Relaxed crystal structures

ZrIrSi (Pnma), relaxed in PBEsol:
{"group": "Pnma", "cell": {"a": 6.522, "b": 3.94, "c": 7.367}, "sites": [["Zr", "4c", 0.018, 0.25, 0.6819], ["Ir", "4c", 0.1509, 0.25, 0.0649], ["Si", "4c", 0.7781, 0.25, 0.1188]]}

Zr3AlSi5 (Cmcm), relaxed in r2SCAN:
{"group": "Cmcm", "cell": {"a": 11.246, "b": 14.736, "c": 3.686}, "sites": [["Zr", "4c", 0, 0.1004, 0.25], ["Zr", "8g", 0.3303, 0.102, 0.25], ["Al", "4c", 0, 0.749, 0.25], ["Si", "8g", 0.3298, 0.7503, 0.25], ["Si", "4c", 0, 0.4449, 0.25], ["Si", "8g", 0.3355, 0.4469, 0.25]]}

Zr3AlGe2Si3 (Cmcm), relaxed in r2SCAN:
{"group": "Cmcm", "cell": {"a": 11.313, "b": 14.899, "c": 3.72}, "sites": [["Zr", "4c", 0, 0.0992, 0.25], ["Zr", "8g", 0.3312, 0.1008, 0.25], ["Al", "4c", 0, 0.7495, 0.25], ["Ge", "8g", 0.3352, 0.7505, 0.25], ["Si", "4c", 0, 0.446, 0.25], ["Si", "8g", 0.3348, 0.448, 0.25]]}

Zr2GaSi3 (Amm2), relaxed in r2SCAN:
{"group": "Amm2", "cell": {"a": 3.7, "b": 3.748, "c": 14.75}, "sites": [["Zr", "2a", 0, 0, 0.1], ["Ga", "2a", 0, 0, 0.7493], ["Si", "2a", 0, 0, 0.4454], ["Zr", "2b", 0.5, 0, 0.8984], ["Si", "2b", 0.5, 0, 0.2487], ["Si", "2b", 0.5, 0, 0.5529]]}

Zr2AlGeSi2 (Amm2), relaxed in r2SCAN:
{"group": "Amm2", "cell": {"a": 3.724, "b": 3.787, "c": 14.802}, "sites": [["Zr", "2a", 0, 0, 0.1], ["Al", "2a", 0, 0, 0.7517], ["Si", "2a", 0, 0, 0.447], ["Zr", "2b", 0.5, 0, 0.903], ["Ge", "2b", 0.5, 0, 0.2507], ["Si", "2b", 0.5, 0, 0.5556]]}

Zr2GaSi3 (Pmma), relaxed in r2SCAN:
{"group": "Pmma", "cell": {"a": 3.698, "b": 3.748, "c": 14.759}, "sites": [["Zr", "2e", 0.25, 0, 0.1011], ["Ga", "2e", 0.25, 0, 0.75], ["Si", "2e", 0.25, 0, 0.4463], ["Zr", "2f", 0.25, 0.5, 0.6005], ["Si", "2f", 0.25, 0.5, 0.2506], ["Si", "2f", 0.25, 0.5, 0.9462]]}

Zr3AlGe2Si3 (Fdd2), relaxed in r2SCAN:
{"group": "Fdd2", "cell": {"a": 15.557, "b": 9.145, "c": 8.846}, "sites": [["Zr", "8a", 0, 0, 0], ["Zr", "16b", 0.3334, 0.0072, 0.0144], ["Al", "8a", 0, 0, 0.3524], ["Ge", "16b", 0.3302, 0.0037, 0.3535], ["Si", "8a", 0, 0, 0.6649], ["Si", "16b", 0.339, 0.0034, 0.6777]]}

Zr3AlGe2Si3 (Cmcm), relaxed in r2SCAN:
{"group": "Cmcm", "cell": {"a": 3.766, "b": 14.925, "c": 11.161}, "sites": [["Zr", "4c", 0, 0.0999, 0.25], ["Zr", "8f", 0, 0.1008, 0.5802], ["Al", "4c", 0, 0.7507, 0.25], ["Ge", "8f", 0, 0.7496, 0.5856], ["Si", "4c", 0, 0.4442, 0.25], ["Si", "8f", 0, 0.4493, 0.5855]]}
